Relaxed structures: P-6m2 LiPd(10-10) on R3m CsGeI3(11-20)

9 cells of LiPd(10-10) on 2 of CsGeI3(11-20), with [1-216] along [1-102]; the film is strained by +3.0% and −4.1% in the plane and −0.5% along its normal. The learned potential PET-MAD placed the film on the substrate, for up to three pairs of terminations. DFT then relaxed up to 6 Å on each side of the interface, with the rest of the substrate held and the rest of the film rigid, and the same atoms of each slab alone.

The interface (12 Cs, 12 Ge, 36 I, 45 Li and 45 Pd atoms), relaxed in r2SCAN+rVV10:
150
Lattice="0.2331 8.5009 0 -11.9106 0 0 0 0 50.4" pbc="T T F"
I -8.738 2.799 6.982
I -2.783 2.799 6.982
Ge -8.727 0.594 8.573
Ge -2.771 0.594 8.573
I -6.011 0.033 8.658
I -0.056 0.033 8.658
Cs -11.748 4.217 9.137
Cs -5.792 4.217 9.137
I -8.765 6.309 10.888
I -2.81 6.309 10.888
I -8.875 1.965 10.953
I -2.919 1.965 10.953
I -5.892 4.215 12.994
I 0.064 4.215 12.994
Ge -8.634 4.501 12.994
Ge -2.679 4.501 12.994
Cs -5.724 8.499 12.994
Cs 0.231 8.499 12.994
I -8.901 2.07 15.098
I -2.946 2.07 15.098
I -8.785 6.321 15.06
I -2.829 6.321 15.06
Ge -8.751 0.25 17.164
Ge -2.795 0.25 17.164
Cs -5.84 4.248 17.164
Cs 0.115 4.248 17.164
I -5.775 8.465 17.164
I 0.18 8.465 17.164
I -8.901 2.07 19.23
I -2.946 2.07 19.23
I -8.785 6.321 19.268
I -2.829 6.321 19.268
I -5.892 4.215 21.334
I 0.064 4.215 21.334
Ge -8.634 4.501 21.334
Ge -2.679 4.501 21.334
Cs -5.724 8.499 21.334
Cs 0.231 8.499 21.334
I -8.901 2.07 23.437
I -2.946 2.07 23.437
I -8.785 6.321 23.399
I -2.829 6.321 23.399
Ge -8.751 0.25 25.503
Ge -2.795 0.25 25.503
Cs -5.84 4.248 25.503
Cs 0.115 4.248 25.503
I -5.775 8.465 25.503
I 0.18 8.465 25.503
I -8.824 2.32 27.358
I -2.886 2.273 27.38
I -8.575 6.613 28.034
I -3.077 6.167 29.056
Cs -0.097 8.344 29.193
Cs -5.888 0.478 29.403
I -6.536 4.022 30.665
I -11.134 4.937 30.81
I -9.534 1.179 31.05
Ge -7.963 6.435 31.069
I -2.627 2.214 31.187
Ge -2.707 6.475 31.841
Pd -9.665 6.063 32.785
Pd -1.985 0.07 32.914
Pd -3.267 4.35 33.005
Pd -0.725 5.402 32.996
Pd -11.268 1.247 33.096
Pd -5.864 3.306 33.114
Pd -7.03 7.064 33.132
Pd -4.391 7.784 33.071
Pd -8.482 2.289 33.198
Li -10.582 3.716 33.362
Li -1.275 2.822 33.473
Li -6.498 0.933 33.612
Li -3.861 1.763 33.557
Li -7.844 4.661 33.642
Li -9.018 8.44 33.608
Li -5.199 5.58 33.703
Li -11.603 7.476 33.725
Li -2.591 6.542 34.235
Pd -11.1 5.588 35.33
Pd -0.715 0.891 35.356
Pd -9.917 1.83 35.418
Pd -4.521 3.713 35.424
Pd -1.865 4.632 35.418
Pd -8.488 6.555 35.363
Pd -5.736 7.52 35.436
Pd -3.335 0.008 35.456
Pd -7.188 2.803 35.452
Li 0.076 3.236 36.03
Li -9.192 4.177 36.041
Li -7.95 0.425 36.05
Li -5.269 1.386 36.098
Li -2.581 2.323 36.114
Li -6.524 5.15 36.092
Li -1.077 7.045 36.137
Li -10.397 7.995 36.107
Li -3.88 6.051 36.237
Pd -11.242 1.372 37.749
Pd -0.527 5.13 37.736
Pd -9.774 6.085 37.731
Pd -7.115 7.036 37.743
Pd -1.98 0.428 37.769
Pd -8.555 2.312 37.759
Pd -5.872 3.259 37.775
Pd -3.198 4.19 37.779
Pd -4.434 7.991 37.786
Li -6.607 0.894 38.521
Li -3.935 1.839 38.521
Li -1.262 2.784 38.521
Li -10.5 3.728 38.521
Li -7.827 4.673 38.521
Li -5.154 5.617 38.521
Li -2.482 6.562 38.521
Li 0.191 7.506 38.521
Li -9.047 8.451 38.521
Pd -0.652 0.893 40.119
Pd -9.89 1.837 40.119
Pd -7.217 2.782 40.119
Pd -4.544 3.726 40.119
Pd -1.872 4.671 40.119
Pd -11.11 5.615 40.119
Pd -8.437 6.56 40.119
Pd -5.764 7.504 40.119
Pd -3.091 8.449 40.119
Li -7.941 0.421 40.925
Li -5.268 1.366 40.925
Li -2.596 2.311 40.925
Li 0.077 3.255 40.925
Li -9.161 4.2 40.925
Li -6.488 5.144 40.925
Li -3.816 6.089 40.925
Li -1.143 7.033 40.925
Li -10.381 7.978 40.925
Pd -1.993 0.419 42.47
Pd -11.231 1.363 42.47
Pd -8.558 2.308 42.47
Pd -5.885 3.252 42.47
Pd -3.212 4.197 42.47
Pd -0.54 5.141 42.47
Pd -9.778 6.086 42.47
Pd -7.105 7.03 42.47
Pd -4.432 7.975 42.47
Li -6.612 0.891 43.445
Li -3.94 1.836 43.445
Li -1.267 2.78 43.445
Li -10.505 3.725 43.445
Li -7.832 4.669 43.445
Li -5.16 5.614 43.445
Li -2.487 6.559 43.445
Li 0.186 7.503 43.445
Li -9.052 8.448 43.445

The strained slab of P-6m2 LiPd(10-10) alone (45 Li and 45 Pd atoms), relaxed in r2SCAN+rVV10:
90
Lattice="0.2331 8.5009 0 -11.9106 0 0 0 0 24" pbc="T T F"
Pd -1.986 0.425 6.838
Pd -11.224 1.369 6.837
Pd -8.551 2.314 6.837
Pd -5.877 3.258 6.838
Pd -3.205 4.202 6.838
Pd -0.533 5.147 6.838
Pd -9.771 6.092 6.837
Pd -7.098 7.037 6.837
Pd -4.425 7.982 6.838
Li -6.604 0.897 7.28
Li -3.932 1.841 7.28
Li -1.26 2.786 7.278
Li -10.498 3.73 7.279
Li -7.824 4.675 7.278
Li -5.152 5.62 7.277
Li -2.48 6.564 7.277
Li 0.192 7.509 7.277
Li -9.045 8.453 7.277
Pd -0.649 0.897 9.138
Pd -9.886 1.842 9.139
Pd -7.214 2.786 9.139
Pd -4.541 3.731 9.139
Pd -1.869 4.676 9.139
Pd -11.107 5.62 9.138
Pd -8.434 6.565 9.138
Pd -5.761 7.509 9.139
Pd -3.088 8.454 9.139
Li -7.941 0.425 9.752
Li -5.268 1.37 9.753
Li -2.595 2.313 9.753
Li 0.077 3.258 9.752
Li -9.16 4.203 9.751
Li -6.487 5.147 9.751
Li -3.814 6.092 9.751
Li -1.142 7.036 9.752
Li -10.381 7.98 9.752
Pd -1.984 0.425 11.455
Pd -11.222 1.37 11.455
Pd -8.549 2.314 11.455
Pd -5.877 3.259 11.455
Pd -3.204 4.204 11.455
Pd -0.531 5.148 11.455
Pd -9.769 6.093 11.455
Pd -7.097 7.037 11.455
Pd -4.424 7.981 11.455
Li -6.602 0.898 12.201
Li -3.929 1.842 12.201
Li -1.256 2.787 12.201
Li -10.494 3.731 12.201
Li -7.822 4.676 12.201
Li -5.149 5.62 12.201
Li -2.476 6.565 12.201
Li 0.196 7.509 12.201
Li -9.041 8.454 12.201
Pd -0.646 0.896 13.799
Pd -9.884 1.84 13.799
Pd -7.212 2.785 13.799
Pd -4.539 3.729 13.799
Pd -1.866 4.674 13.799
Pd -11.104 5.619 13.799
Pd -8.431 6.563 13.799
Pd -5.759 7.508 13.799
Pd -3.086 8.452 13.799
Li -7.936 0.425 14.606
Li -5.263 1.369 14.606
Li -2.59 2.314 14.606
Li 0.082 3.258 14.606
Li -9.155 4.203 14.606
Li -6.483 5.147 14.606
Li -3.81 6.092 14.606
Li -1.137 7.037 14.606
Li -10.375 7.981 14.606
Pd -1.987 0.422 16.151
Pd -11.225 1.367 16.151
Pd -8.552 2.311 16.151
Pd -5.88 3.256 16.151
Pd -3.207 4.2 16.151
Pd -0.534 5.145 16.151
Pd -9.772 6.089 16.151
Pd -7.1 7.034 16.151
Pd -4.427 7.978 16.151
Li -6.607 0.895 17.125
Li -3.934 1.839 17.125
Li -1.262 2.784 17.125
Li -10.499 3.728 17.125
Li -7.827 4.673 17.125
Li -5.154 5.617 17.125
Li -2.481 6.562 17.125
Li 0.191 7.506 17.125
Li -9.046 8.451 17.125
